Relaxed point defects in ScSbTe3 (Pnma)

Each is one defect in a periodic cell, named by the atoms that it adds and removes. Nearby atoms may have rearranged, and its site needn't be the most stable one. Unless it was free, the lattice is the bulk crystal's, which may come from another functional.

One Sb vacancy (Sb11Sc12Te36, charge -3), relaxed in r2SCAN+rVV10:
59
Lattice="10.5397 0 0 0 12.5596 0 0 0 14.7085" pbc="T T T"
Te 6.962 9.427 0.345
Te 6.948 1.049 0.395
Te 6.969 5.232 0.357
Sc 1.563 1.045 0.462
Sc 1.592 5.235 0.495
Sc 1.59 9.413 0.494
Te 0.024 7.319 1.735
Te 0.066 3.142 1.778
Te 0.068 11.499 1.778
Sb 4.778 3.144 2.017
Sb 4.781 11.514 2.025
Sb 4.793 7.33 2.151
Te 3.073 1.046 3.001
Te 3.04 5.225 3.062
Te 3.033 9.427 3.061
Te 8.472 1.052 4.348
Te 8.399 5.207 4.286
Te 8.427 9.457 4.283
Sb 10.052 7.339 5.319
Sb 10.145 3.125 5.51
Sb 10.185 11.576 5.503
Te 5.315 3.112 5.584
Te 5.309 7.32 5.573
Te 5.311 11.504 5.587
Te 1.773 1.044 6.753
Sc 6.882 1.031 6.81
Sc 6.909 5.19 6.79
Sc 6.929 9.443 6.786
Te 1.758 5.233 6.97
Te 1.746 9.408 6.972
Te 8.75 7.307 7.837
Sc 3.539 3.079 7.916
Sc 3.694 7.327 7.918
Te 8.745 11.515 7.933
Sc 3.533 11.575 7.911
Te 8.731 3.115 7.955
Te 5.203 1.047 9.143
Te 5.215 5.207 9.102
Te 5.23 9.45 9.093
Sb 0.638 5.119 9.675
Sb 0.627 9.51 9.675
Te 2.249 3.053 10.491
Te 2.325 7.33 10.524
Te 2.242 11.583 10.487
Te 7.501 3.142 11.602
Te 7.5 7.331 11.551
Te 7.509 11.522 11.596
Sb 5.692 1.04 12.395
Sb 5.692 5.227 12.388
Sb 5.688 9.425 12.362
Te 10.421 1.057 12.882
Te 10.434 5.233 12.918
Te 10.436 9.436 12.918
Te 3.484 3.149 14.138
Te 3.488 11.5 14.145
Sc 8.927 3.107 14.206
Te 3.517 7.325 14.245
Sc 8.885 7.331 14.166
Sc 8.925 11.545 14.207

One interstitial Te atom (Sb12Sc12Te37, charge -2), relaxed in r2SCAN+rVV10:
61
Lattice="10.5397 0 0 0 12.5596 0 0 0 14.7085" pbc="T T T"
Te 6.633 1.159 0.243
Te 6.623 9.314 0.213
Sc 1.524 1.057 0.428
Te 6.945 5.234 0.37
Sc 1.45 5.231 0.54
Sc 1.525 9.402 0.451
Te 10.438 3.125 1.719
Te 10.438 7.339 1.72
Sb 4.644 11.526 1.708
Te 0.252 11.515 1.849
Sb 4.689 3.197 2.112
Sb 4.708 7.297 2.111
Te 7.463 11.468 2.562
Te 3.012 1.083 3.006
Te 3.041 9.4 3.016
Te 2.912 5.244 3.131
Te 8.629 1.122 4.346
Te 8.511 5.249 4.408
Te 8.66 9.327 4.385
Sb 10.305 11.525 5.369
Te 5.436 3.122 5.589
Sb 10.192 3.234 5.59
Te 5.434 7.333 5.589
Te 5.471 11.505 5.611
Sb 10.208 7.242 5.657
Sc 7.045 1.05 6.805
Sc 6.975 5.231 6.845
Sc 7.055 9.403 6.812
Te 1.874 1.087 6.949
Te 1.844 9.382 6.982
Te 1.978 5.223 7.08
Sc 3.768 11.512 7.847
Sc 3.807 3.134 7.945
Sc 3.793 7.335 7.93
Te 8.934 11.514 7.913
Te 8.818 3.178 8.071
Te 8.805 7.281 8.114
Te 5.341 0.997 9.081
Te 5.331 9.466 9.074
Te 5.298 5.246 9.162
Sb 0.562 1.042 9.535
Sb 0.542 9.415 9.592
Sb 0.67 5.226 9.679
Te 2.299 11.523 10.428
Te 2.376 3.073 10.569
Te 2.364 7.399 10.576
Te 7.375 3.145 11.575
Te 7.388 7.349 11.581
Te 7.34 11.507 11.78
Sb 5.47 1.074 12.319
Sb 5.445 9.377 12.29
Sb 5.653 5.238 12.497
Te 10.227 0.946 12.927
Te 10.363 5.236 12.858
Te 10.243 9.535 12.942
Te 3.15 11.512 13.843
Sc 8.823 3.116 14.131
Sc 8.828 7.351 14.134
Te 3.405 3.203 14.238
Te 3.405 7.264 14.253
Sc 8.62 11.506 14.563

One interstitial Te atom (Sb12Sc12Te37, charge -1, atomic moments summing to 0.6 μB), loosely relaxed in r2SCAN+rVV10:
61
Lattice="10.5397 0 0 0 12.5596 0 0 0 14.7085" pbc="T T T"
Te 6.664 1.149 0.198
Te 6.656 9.269 0.183
Sc 1.533 1.055 0.443
Te 6.955 5.208 0.39
Sc 1.468 5.205 0.521
Sc 1.513 9.342 0.458
Te 10.449 3.101 1.707
Te 10.433 7.299 1.712
Sb 4.597 11.448 1.756
Te 0.231 11.485 1.827
Sb 4.714 3.149 2.073
Sb 4.721 7.253 2.089
Te 7.531 11.521 2.488
Te 3.035 1.037 3.013
Te 3.021 9.346 3.028
Te 2.934 5.2 3.105
Te 8.665 1.179 4.394
Te 8.564 5.25 4.437
Te 8.669 9.375 4.384
Sb 10.268 11.566 5.494
Te 5.424 3.155 5.575
Sb 10.238 7.277 5.648
Te 5.424 7.351 5.569
Te 5.444 11.547 5.58
Sb 10.207 3.233 5.698
Sc 7.034 1.076 6.799
Sc 6.964 5.253 6.845
Sc 7.022 9.447 6.774
Te 1.827 1.1 7.016
Te 1.808 9.431 7.028
Te 1.921 5.271 7.053
Sc 3.753 11.524 7.844
Sc 3.777 3.161 7.912
Sc 3.772 7.374 7.898
Te 8.859 11.54 7.976
Te 8.771 3.194 8.144
Te 8.797 7.328 8.076
Te 5.302 1.033 9.071
Te 5.318 9.483 9.06
Te 5.251 5.273 9.153
Sb 0.54 1.07 9.655
Sb 0.621 5.266 9.681
Sb 0.534 9.436 9.69
Te 2.329 11.547 10.481
Te 2.363 3.14 10.553
Te 2.367 7.403 10.56
Te 7.39 3.136 11.543
Te 7.409 7.3 11.55
Te 7.362 11.486 11.726
Sb 5.5 1.054 12.255
Sb 5.492 9.338 12.259
Sb 5.663 5.212 12.516
Te 10.368 5.217 12.844
Te 10.268 0.939 12.92
Te 10.271 9.501 12.93
Te 3.226 11.461 13.898
Sc 8.827 3.104 14.118
Sc 8.82 7.321 14.117
Te 3.416 3.171 14.209
Te 3.417 7.239 14.228
Sc 8.636 11.493 14.494

One interstitial Sc atom (Sb12Sc13Te36, charge +3), relaxed in r2SCAN+rVV10:
61
Lattice="10.5397 0 0 0 12.5596 0 0 0 14.7085" pbc="T T T"
Te 7.034 1.043 0.428
Te 7.025 5.26 0.415
Sc 1.722 9.418 0.422
Te 7.01 9.432 0.422
Sc 1.678 1.092 0.532
Sc 1.672 5.181 0.538
Te 0.082 3.132 1.806
Te 0.11 7.367 1.809
Te 0.101 11.469 1.799
Sb 4.916 7.186 1.921
Sb 4.917 11.67 1.977
Sb 4.787 3.147 2.078
Te 3.317 9.423 3.009
Te 3.101 1.048 3.084
Te 3.113 5.246 3.077
Sc 0.572 9.44 3.79
Te 8.289 1.08 4.273
Te 8.302 5.2 4.265
Te 8.3 9.422 4.294
Sb 10.05 3.145 5.289
Sb 9.976 7.127 5.492
Sb 9.969 11.726 5.486
Te 5.255 3.129 5.566
Te 5.311 7.298 5.552
Te 5.31 11.521 5.551
Sc 6.806 1.074 6.833
Sc 6.815 5.19 6.825
Te 1.742 9.419 6.793
Sc 6.783 9.408 6.829
Te 1.646 1.021 6.916
Te 1.634 5.249 6.929
Te 8.737 3.134 7.846
Sc 3.651 7.308 7.847
Sc 3.647 11.525 7.85
Sc 3.619 3.137 7.886
Te 8.66 7.324 7.95
Te 8.66 11.509 7.951
Te 5.143 9.423 9.146
Te 5.138 1.063 9.158
Te 5.145 5.215 9.153
Sb 0.452 9.408 9.476
Sb 0.416 1.037 9.561
Sb 0.413 5.228 9.582
Te 2.189 3.142 10.448
Te 2.213 7.339 10.41
Te 2.204 11.499 10.409
Te 7.573 3.15 11.596
Te 7.539 7.344 11.57
Te 7.53 11.517 11.565
Sb 5.799 1.061 12.49
Sb 5.791 5.229 12.467
Sb 5.775 9.422 12.496
Te 10.514 9.439 12.9
Te 10.5 1.033 12.965
Te 10.497 5.275 12.967
Te 3.52 7.288 14.144
Te 3.539 3.14 14.19
Sc 8.983 3.149 14.195
Sc 8.932 7.372 14.163
Sc 8.926 11.495 14.153
Te 3.538 11.552 14.181

One interstitial Sc atom (Sb12Sc13Te36, charge +2, atomic moments summing to 0.6 μB), loosely relaxed in r2SCAN+rVV10:
61
Lattice="10.5397 0 0 0 12.5596 0 0 0 14.7085" pbc="T T T"
Te 7.052 1.055 0.419
Te 7.047 5.25 0.402
Te 7.019 9.428 0.415
Sc 1.68 1.077 0.538
Sc 1.676 5.193 0.538
Sc 1.717 9.414 0.481
Te 0.086 3.132 1.794
Te 0.112 7.365 1.805
Te 0.104 11.469 1.806
Sb 4.912 7.199 1.861
Sb 4.926 11.662 1.933
Sb 4.805 3.154 2.055
Te 3.38 9.424 3.004
Te 3.127 1.049 3.076
Te 3.131 5.253 3.064
Sc 0.613 9.43 3.841
Te 8.292 1.066 4.295
Te 8.3 5.21 4.279
Te 8.314 9.422 4.317
Sb 10.036 3.145 5.298
Sb 9.998 7.143 5.498
Sb 10 11.705 5.5
Te 5.259 3.132 5.581
Te 5.313 7.304 5.553
Te 5.312 11.517 5.555
Te 1.743 9.421 6.712
Sc 6.807 5.212 6.84
Sc 6.784 9.406 6.847
Te 1.64 1.031 6.917
Sc 6.801 1.059 6.852
Te 1.622 5.242 6.94
Sc 3.612 7.333 7.813
Sc 3.607 11.5 7.818
Sc 3.618 3.141 7.891
Te 8.727 3.138 7.853
Te 8.661 7.332 7.97
Te 8.656 11.5 7.971
Te 5.117 9.422 9.146
Te 5.106 1.041 9.16
Te 5.118 5.243 9.154
Sb 0.412 1.031 9.572
Sb 0.4 5.235 9.599
Sb 0.333 9.414 9.61
Te 2.185 7.357 10.393
Te 2.183 11.485 10.398
Te 2.184 3.142 10.451
Te 7.577 3.142 11.571
Te 7.542 7.342 11.569
Te 7.542 11.522 11.569
Sb 5.803 1.054 12.489
Sb 5.801 5.225 12.467
Sb 5.777 9.423 12.471
Te 10.525 9.439 12.912
Te 10.512 1.026 12.96
Te 10.508 5.273 12.958
Te 3.513 7.289 14.096
Te 3.538 11.55 14.149
Te 3.537 3.141 14.183
Sc 8.992 3.148 14.178
Sc 8.949 7.378 14.163
Sc 8.943 11.487 14.164

One interstitial Sb atom (Sb13Sc12Te36, charge +3), relaxed in r2SCAN+rVV10:
61
Lattice="10.5397 0 0 0 12.5596 0 0 0 14.7085" pbc="T T T"
Te 6.923 1.046 0.332
Te 6.941 9.429 0.339
Sc 1.561 1.164 0.501
Sc 1.584 5.227 0.533
Te 6.952 5.238 0.508
Sc 1.575 9.287 0.496
Te 10.538 3.155 1.82
Te 0.017 7.288 1.83
Te 0.007 11.51 1.757
Sb 4.731 3.145 2.129
Sb 4.712 7.324 2.11
Sb 4.449 11.515 2.084
Sb 7.675 11.52 2.282
Te 2.916 1.09 3.145
Te 3.02 5.226 3.121
Te 2.908 9.378 3.145
Te 8.472 1.109 4.415
Te 8.404 5.229 4.351
Te 8.504 9.381 4.401
Sb 10.211 3.247 5.377
Sb 10.21 7.228 5.381
Sb 10.194 11.536 5.497
Te 5.356 3.125 5.628
Te 5.354 7.344 5.619
Te 5.348 11.517 5.647
Sc 6.934 9.422 6.838
Sc 6.929 1.044 6.862
Sc 6.906 5.238 6.866
Te 1.788 1.072 6.951
Te 1.734 5.234 6.979
Te 1.779 9.405 6.954
Te 8.836 3.148 7.893
Sc 3.678 3.203 7.924
Sc 3.677 7.279 7.917
Te 8.832 7.332 7.891
Sc 3.612 11.519 7.924
Te 8.806 11.514 7.963
Te 5.198 1.067 9.159
Te 5.242 5.244 9.2
Te 5.21 9.409 9.15
Sb 0.513 1.065 9.552
Sb 0.472 5.221 9.619
Sb 0.506 9.38 9.556
Te 2.264 3.159 10.507
Te 2.266 7.309 10.499
Te 2.231 11.509 10.511
Te 7.541 11.515 11.457
Te 7.472 3.142 11.653
Te 7.503 7.311 11.655
Sb 5.648 0.99 12.128
Sb 5.67 9.445 12.108
Sb 5.696 5.226 12.592
Te 10.451 1.105 12.894
Te 10.387 5.238 12.923
Te 10.444 9.384 12.898
Sc 8.957 11.516 14.007
Te 3.499 3.15 14.236
Sc 8.898 3.151 14.246
Te 3.481 7.301 14.215
Te 3.289 11.503 14.209
Sc 8.907 7.313 14.261

One interstitial Sb atom (Sb13Sc12Te36, charge +2, atomic moments summing to 0.6 μB), relaxed in r2SCAN+rVV10:
61
Lattice="10.5397 0 0 0 12.5596 0 0 0 14.7085" pbc="T T T"
Te 6.853 1.13 0.312
Te 6.874 9.34 0.312
Sc 1.584 1.13 0.498
Sc 1.567 5.227 0.541
Te 6.976 5.229 0.487
Sc 1.581 9.323 0.494
Te 10.529 3.137 1.802
Te 0.001 7.302 1.809
Te 0.155 11.506 1.833
Sb 4.748 3.164 2.128
Sb 4.733 7.306 2.118
Sb 4.488 11.51 2.075
Sb 7.705 11.516 2.192
Te 2.955 1.105 3.129
Te 3.007 5.228 3.126
Te 2.94 9.354 3.127
Te 8.403 5.234 4.349
Te 8.459 1.103 4.378
Te 8.485 9.38 4.376
Sb 10.193 3.234 5.371
Sb 10.194 7.25 5.388
Sb 10.165 11.535 5.483
Te 5.351 3.131 5.617
Te 5.35 7.337 5.613
Te 5.332 11.508 5.618
Sc 6.912 1.036 6.841
Sc 6.921 9.427 6.826
Sc 6.904 5.235 6.865
Te 1.775 1.064 6.962
Te 1.753 5.234 6.976
Te 1.763 9.412 6.974
Te 8.823 3.138 7.889
Sc 3.679 3.186 7.921
Sc 3.675 7.296 7.913
Te 8.82 7.332 7.896
Sc 3.632 11.518 7.91
Te 8.781 11.514 7.962
Te 5.22 9.418 9.145
Te 5.208 1.057 9.152
Te 5.226 5.247 9.19
Sb 0.501 1.056 9.578
Sb 0.486 5.22 9.613
Sb 0.493 9.388 9.595
Te 2.269 3.149 10.509
Te 2.268 7.317 10.505
Te 2.243 11.511 10.507
Te 7.474 3.155 11.617
Te 7.499 7.31 11.624
Te 7.526 11.528 11.561
Sb 5.635 1.027 12.19
Sb 5.663 9.43 12.157
Sb 5.707 5.228 12.591
Te 10.433 1.064 12.916
Te 10.41 5.236 12.911
Te 10.423 9.428 12.918
Sc 8.906 3.147 14.208
Te 3.495 3.165 14.243
Te 3.483 7.291 14.233
Sc 8.911 7.322 14.223
Te 3.352 11.501 14.175
Sc 8.92 11.521 14.173

Te in place of one Sc atom (Sb12Sc11Te37, charge +1), relaxed in r2SCAN+rVV10:
60
Lattice="10.5397 0 0 0 12.5596 0 0 0 14.7085" pbc="T T T"
Te 6.993 1.055 0.446
Te 7.019 5.247 0.433
Sc 1.631 5.286 0.485
Sc 1.629 9.366 0.489
Te 7.041 9.407 0.47
Te 1.555 1.038 0.612
Te 0.023 3.173 1.796
Te 0.055 7.321 1.77
Te 0.011 11.462 1.799
Sb 4.822 3.183 2.123
Sb 4.815 11.485 2.118
Sb 4.78 7.331 2.171
Te 3.034 5.233 3.084
Te 3.039 9.415 3.088
Te 3.137 1.045 3.184
Te 8.366 5.213 4.236
Te 8.368 9.442 4.246
Te 8.339 1.05 4.29
Sb 10.093 7.333 5.224
Sb 10.077 3.137 5.306
Sb 10.079 11.54 5.313
Te 5.347 7.321 5.536
Te 5.33 3.138 5.559
Te 5.338 11.505 5.552
Sc 6.876 1.043 6.825
Sc 6.889 5.233 6.793
Sc 6.883 9.412 6.8
Te 1.755 1.045 6.895
Te 1.754 5.236 6.883
Te 1.758 9.42 6.878
Te 8.776 3.146 7.848
Te 8.798 7.327 7.791
Sc 3.669 3.158 7.881
Sc 3.676 7.33 7.856
Sc 3.676 11.504 7.874
Te 8.772 11.505 7.852
Te 5.195 1.056 9.13
Te 5.228 5.248 9.116
Te 5.221 9.416 9.12
Sb 0.512 1.03 9.481
Sb 0.49 5.229 9.475
Sb 0.496 9.4 9.473
Te 2.252 7.324 10.425
Te 2.248 11.498 10.44
Te 2.234 3.144 10.451
Te 7.487 3.135 11.572
Te 7.51 7.34 11.585
Te 7.468 11.534 11.572
Sb 5.76 5.243 12.528
Sb 5.724 1.055 12.554
Sb 5.759 9.421 12.586
Te 10.425 1.058 12.906
Te 10.481 5.236 12.907
Te 10.478 9.446 12.901
Sc 8.879 3.179 14.143
Sc 8.875 11.502 14.132
Te 3.548 3.208 14.242
Te 3.552 7.33 14.234
Sc 8.949 7.336 14.15
Te 3.549 11.439 14.231

Te in place of one Sc atom (Sb12Sc11Te37, charge -1), relaxed in r2SCAN+rVV10:
60
Lattice="10.5397 0 0 0 12.5596 0 0 0 14.7085" pbc="T T T"
Te 6.963 1.046 0.404
Te 7.073 5.24 0.393
Te 7.088 9.438 0.394
Sc 1.689 5.259 0.481
Sc 1.689 9.366 0.491
Te 0.63 1.063 0.568
Te 0.035 7.318 1.713
Te 10.407 3.48 1.911
Te 10.457 11.204 1.915
Sb 4.751 3.094 1.994
Sb 4.718 11.538 1.966
Sb 4.856 7.319 2.16
Te 3.145 1.041 3.133
Te 3.102 5.23 3.085
Te 3.082 9.407 3.09
Te 8.464 1.056 4.324
Te 8.394 5.241 4.34
Te 8.415 9.423 4.338
Sb 10.143 7.335 5.312
Sb 10.145 3.151 5.414
Sb 10.165 11.53 5.391
Te 5.437 3.148 5.556
Te 5.383 7.331 5.574
Te 5.433 11.492 5.552
Te 1.894 1.05 6.729
Sc 6.925 1.037 6.825
Sc 6.91 5.244 6.865
Te 1.77 9.41 6.943
Sc 6.914 9.412 6.867
Te 1.771 5.239 6.952
Sc 3.717 3.139 7.81
Sc 3.715 11.518 7.806
Te 8.8 3.14 7.938
Sc 3.708 7.325 7.875
Te 8.832 7.324 7.871
Te 8.817 11.517 7.923
Te 5.227 1.05 9.122
Te 5.22 5.23 9.14
Te 5.216 9.433 9.14
Sb 0.483 1.04 9.432
Sb 0.535 5.229 9.618
Sb 0.534 9.41 9.605
Te 2.298 3.107 10.393
Te 2.295 11.547 10.385
Te 2.327 7.333 10.481
Te 7.391 3.19 11.636
Te 7.475 7.326 11.566
Te 7.429 11.494 11.627
Te 10.218 1.052 12.385
Sb 5.669 1.036 12.512
Sb 5.635 5.236 12.634
Sb 5.681 9.408 12.613
Te 10.52 5.185 12.899
Te 10.524 9.485 12.899
Sc 8.954 3.033 14.142
Te 3.522 3.21 14.137
Sc 8.942 7.34 14.068
Te 3.505 11.436 14.113
Sc 8.981 11.637 14.138
Te 3.588 7.335 14.272

Te in place of one Sc atom (Sb12Sc11Te37, charge -2, atomic moments summing to 0.6 μB), relaxed in r2SCAN+rVV10:
60
Lattice="10.5397 0 0 0 12.5596 0 0 0 14.7085" pbc="T T T"
Te 6.971 1.035 0.384
Te 7.093 5.225 0.367
Te 7.107 9.426 0.352
Sc 1.706 5.291 0.485
Sc 1.715 9.345 0.469
Te 0.511 1.149 0.829
Te 0.02 7.323 1.708
Sb 4.785 3.084 1.938
Te 10.397 3.686 1.946
Te 10.444 11.035 1.858
Sb 4.762 11.527 1.923
Sb 4.914 7.316 2.151
Te 3.154 5.232 3.07
Te 3.126 9.399 3.065
Te 3.251 1.026 3.153
Te 8.458 1.062 4.279
Te 8.322 5.275 4.402
Te 8.358 9.405 4.38
Sb 10.129 3.182 5.339
Sb 10.122 7.344 5.326
Sb 10.154 11.524 5.328
Te 5.437 3.161 5.569
Te 5.364 7.332 5.602
Te 5.439 11.494 5.561
Te 1.872 1.05 6.709
Sc 6.932 1.047 6.814
Te 1.758 5.243 6.945
Sc 6.885 5.246 6.93
Sc 6.893 9.418 6.904
Te 1.749 9.413 6.952
Sc 3.68 3.114 7.796
Sc 3.687 11.541 7.788
Te 8.802 3.137 7.916
Sc 3.68 7.333 7.885
Te 8.827 7.333 7.898
Te 8.825 11.525 7.889
Te 5.228 1.051 9.112
Te 5.162 5.217 9.165
Te 5.182 9.45 9.152
Sb 0.404 1.036 9.486
Sb 0.515 5.221 9.62
Sb 0.51 9.422 9.638
Te 2.269 3.094 10.378
Te 2.278 11.565 10.37
Te 2.303 7.334 10.485
Te 7.485 7.314 11.538
Te 7.439 3.171 11.65
Te 7.443 11.48 11.625
Te 10.309 1.032 12.446
Sb 5.683 1.035 12.491
Sb 5.651 5.209 12.609
Sb 5.664 9.417 12.591
Te 0.006 5.172 12.895
Te 0.004 9.466 12.878
Sc 8.95 7.325 14.036
Te 3.527 3.198 14.108
Te 3.514 11.452 14.09
Sc 9.02 11.634 14.137
Sc 9.017 3.006 14.173
Te 3.635 7.316 14.276

Sc in place of one Te atom (Sb12Sc13Te35, charge +1), relaxed in r2SCAN+rVV10:
60
Lattice="10.5397 0 0 0 12.5596 0 0 0 14.7085" pbc="T T T"
Te 7.096 1.057 0.47
Sc 1.622 5.231 0.497
Te 7.117 5.297 0.493
Sc 1.624 9.398 0.504
Te 7.102 9.378 0.49
Sc 1.992 1.03 0.816
Te 0.059 7.309 1.73
Te 0.165 3.056 1.792
Te 0.166 11.562 1.79
Sb 4.518 11.609 2.145
Sb 4.555 3.045 2.152
Sb 4.739 7.322 2.166
Te 2.977 5.232 3.08
Te 2.978 9.395 3.089
Te 8.283 1.058 4.192
Te 8.224 5.253 4.2
Te 8.254 9.416 4.176
Sc 3.732 1.057 4.307
Sb 10.01 11.508 5.146
Sb 9.984 3.194 5.164
Sb 9.99 7.35 5.165
Te 5.276 3.127 5.479
Te 5.291 7.325 5.521
Te 5.271 11.526 5.471
Te 1.832 1.055 6.414
Sc 6.926 1.04 6.814
Sc 6.86 5.26 6.804
Sc 6.87 9.387 6.786
Te 1.661 5.218 6.857
Te 1.649 9.433 6.857
Te 8.724 11.498 7.742
Sc 3.56 3.09 7.796
Te 8.717 3.15 7.767
Sc 3.591 7.33 7.804
Te 8.733 7.326 7.782
Sc 3.56 11.574 7.786
Te 5.113 9.483 9.045
Te 5.159 1.051 9.059
Te 5.102 5.186 9.061
Sb 0.438 5.225 9.488
Sb 0.431 9.43 9.49
Sb 0.272 1.042 10.41
Te 2.223 3.135 10.418
Te 2.197 7.337 10.39
Te 2.227 11.521 10.413
Te 7.482 7.314 11.519
Te 7.54 3.113 11.602
Te 7.538 11.522 11.602
Sb 5.815 1.033 12.637
Sb 5.844 5.222 12.668
Sb 5.84 9.405 12.66
Te 10.528 5.209 12.885
Te 10.53 9.454 12.89
Te 0.115 1.065 13.232
Sc 8.955 7.33 14.091
Te 3.535 3.125 14.202
Sc 8.913 3.226 14.207
Te 3.551 7.317 14.221
Sc 8.92 11.435 14.212
Te 3.533 11.508 14.185

Sc in place of one Te atom (Sb12Sc13Te35, charge +3), relaxed in r2SCAN+rVV10:
60
Lattice="10.5397 0 0 0 12.5596 0 0 0 14.7085" pbc="T T T"
Te 7.036 1.066 0.465
Sc 1.589 5.26 0.471
Sc 1.599 9.418 0.519
Sc 1.78 1.13 0.62
Te 7.074 5.287 0.551
Te 7.055 9.409 0.601
Te 0.098 3.106 1.77
Te 0.062 7.335 1.777
Te 0.185 11.617 1.806
Sb 4.67 11.566 1.932
Sb 4.476 2.972 1.999
Sb 4.728 7.26 2.094
Te 2.954 5.186 3.034
Te 3.089 9.459 3.036
Te 8.319 1.045 4.219
Te 8.265 5.236 4.233
Te 8.313 9.412 4.226
Sc 3.805 1.033 4.412
Sb 10.001 3.178 5.238
Sb 10.019 7.329 5.227
Sb 10.03 11.511 5.239
Te 5.301 3.12 5.461
Te 5.304 7.307 5.502
Te 5.316 11.498 5.46
Te 1.894 1.031 6.467
Sc 6.965 1.025 6.825
Sc 6.873 5.263 6.817
Te 1.7 9.42 6.847
Sc 6.883 9.352 6.801
Te 1.717 5.207 6.853
Sc 3.612 3.093 7.832
Te 8.722 3.143 7.809
Sc 3.631 7.322 7.818
Te 8.747 7.311 7.823
Sc 3.622 11.537 7.819
Te 8.725 11.476 7.795
Te 5.201 1.04 9.08
Te 5.143 5.188 9.094
Te 5.162 9.457 9.084
Sb 0.464 5.231 9.443
Sb 0.463 9.413 9.447
Sb 0.308 1.03 10.266
Te 2.222 3.129 10.429
Te 2.211 7.328 10.397
Te 2.239 11.507 10.42
Te 7.512 3.152 11.622
Te 7.469 7.367 11.622
Te 7.534 11.508 11.653
Sb 5.79 1.044 12.575
Sb 5.816 5.249 12.682
Sb 5.809 9.445 12.716
Te 10.436 5.237 12.872
Te 10.471 9.453 12.919
Te 10.514 1.048 13.101
Te 3.452 3.143 14.071
Te 3.464 11.548 14.121
Sc 8.875 3.236 14.211
Te 3.498 7.332 14.18
Sc 8.932 7.332 14.168
Sc 8.901 11.445 14.265

Sc in place of one Te atom (Sb12Sc13Te35, charge +5), loosely relaxed in r2SCAN+rVV10:
60
Lattice="10.5397 0 0 0 12.5596 0 0 0 14.7085" pbc="T T T"
Te 6.943 5.203 0.384
Sc 1.419 5.304 0.426
Sc 1.443 9.375 0.421
Te 6.945 9.439 0.368
Sc 1.451 1.029 0.489
Te 7.187 1.045 0.78
Te 10.479 3.177 1.622
Te 10.447 11.445 1.621
Te 10.437 7.337 1.695
Sb 4.674 7.336 2.091
Sb 4.639 3.136 2.397
Sb 4.645 11.527 2.39
Te 2.872 5.274 3.062
Te 2.872 9.384 3.067
Te 2.813 1.043 3.178
Te 8.609 1.039 4.087
Te 8.39 5.19 4.243
Te 8.41 9.458 4.269
Sb 10.135 7.318 5.078
Sb 10.228 3.189 5.18
Sb 10.223 11.479 5.257
Te 5.55 7.324 5.497
Te 5.455 3.032 5.644
Te 5.482 11.619 5.614
Sc 7.309 1.055 6.539
Te 1.847 5.342 6.706
Sc 7.007 5.186 6.807
Te 1.807 9.293 6.761
Sc 6.995 9.479 6.8
Te 2.022 1.049 6.991
Sc 3.594 3.389 7.719
Sc 3.581 11.254 7.664
Te 8.957 3.109 7.786
Sc 3.836 7.325 7.771
Te 8.928 11.54 7.84
Te 9.04 7.3 7.897
Te 5.29 9.448 9.045
Te 5.305 5.225 9.062
Sb 0.529 5.408 9.272
Sb 0.637 9.37 9.422
Sb 0.769 1.072 9.661
Te 2.349 7.317 10.354
Te 2.608 11.593 10.444
Te 2.748 2.974 10.476
Sc 5.012 1.012 10.69
Te 7.007 2.936 11.549
Te 7.282 7.325 11.544
Te 7.013 11.673 11.538
Sb 5.543 5.291 12.611
Sb 5.529 9.355 12.607
Te 10.399 5.225 12.735
Te 10.398 9.429 12.737
Te 10.424 1.053 12.794
Sb 5.358 1.069 13.469
Sc 8.853 3.166 13.988
Sc 8.79 7.315 14.024
Sc 8.846 11.494 13.981
Te 3.419 7.316 14.193
Te 3.487 3.127 14.427
Te 3.493 11.511 14.406

Sc in place of one Te atom (Sb12Sc13Te35, charge -1), loosely relaxed in r2SCAN+rVV10:
60
Lattice="10.5397 0 0 0 12.5596 0 0 0 14.7085" pbc="T T T"
Sc 1.86 0.931 0.367
Te 7.18 5.226 0.442
Te 7.147 1.041 0.537
Sc 1.714 5.24 0.519
Te 7.151 9.424 0.52
Sc 1.819 9.424 0.555
Te 0.17 3.04 1.707
Te 0.109 7.305 1.693
Te 0.111 11.513 1.74
Sb 4.672 3.03 2.287
Sb 4.64 7.396 2.283
Sb 3.454 0.586 2.933
Te 2.969 5.188 3.16
Te 3.008 9.433 3.162
Sc 0.774 1.054 3.664
Te 8.386 5.229 4.206
Te 8.413 9.363 4.229
Te 8.431 1.009 4.291
Sb 10.214 7.306 5.122
Sb 10.073 3.299 5.387
Sb 10.159 11.281 5.374
Te 5.44 3.111 5.518
Te 5.368 7.302 5.527
Te 5.44 11.441 5.507
Te 1.989 1.008 6.496
Sc 6.877 0.972 6.814
Sc 6.925 5.245 6.784
Sc 6.916 9.372 6.807
Te 1.736 5.177 6.928
Te 1.726 9.394 6.919
Te 8.879 7.29 7.724
Sc 3.733 3.119 7.798
Sc 3.717 7.292 7.831
Sc 3.768 11.446 7.791
Te 8.769 3.102 7.888
Te 8.82 11.485 7.87
Te 5.211 1.021 9.108
Te 5.247 5.219 9.075
Te 5.25 9.359 9.106
Sb 0.599 1.018 9.223
Sb 0.503 5.208 9.629
Sb 0.498 9.395 9.617
Te 2.28 11.53 10.335
Te 2.292 3.077 10.355
Te 2.316 7.312 10.421
Te 7.472 3.077 11.578
Te 7.526 7.325 11.551
Te 7.422 11.496 11.62
Sb 5.882 5.209 12.634
Sb 5.716 0.97 12.807
Sb 5.787 9.392 12.756
Te 0.026 1.023 12.863
Te 0.052 5.193 12.908
Te 0.057 9.455 12.929
Sc 8.958 3.069 14.082
Sc 8.98 7.345 14.098
Te 3.631 11.462 14.124
Sc 8.965 11.54 14.103
Te 3.612 3.145 14.263
Te 3.588 7.308 14.267
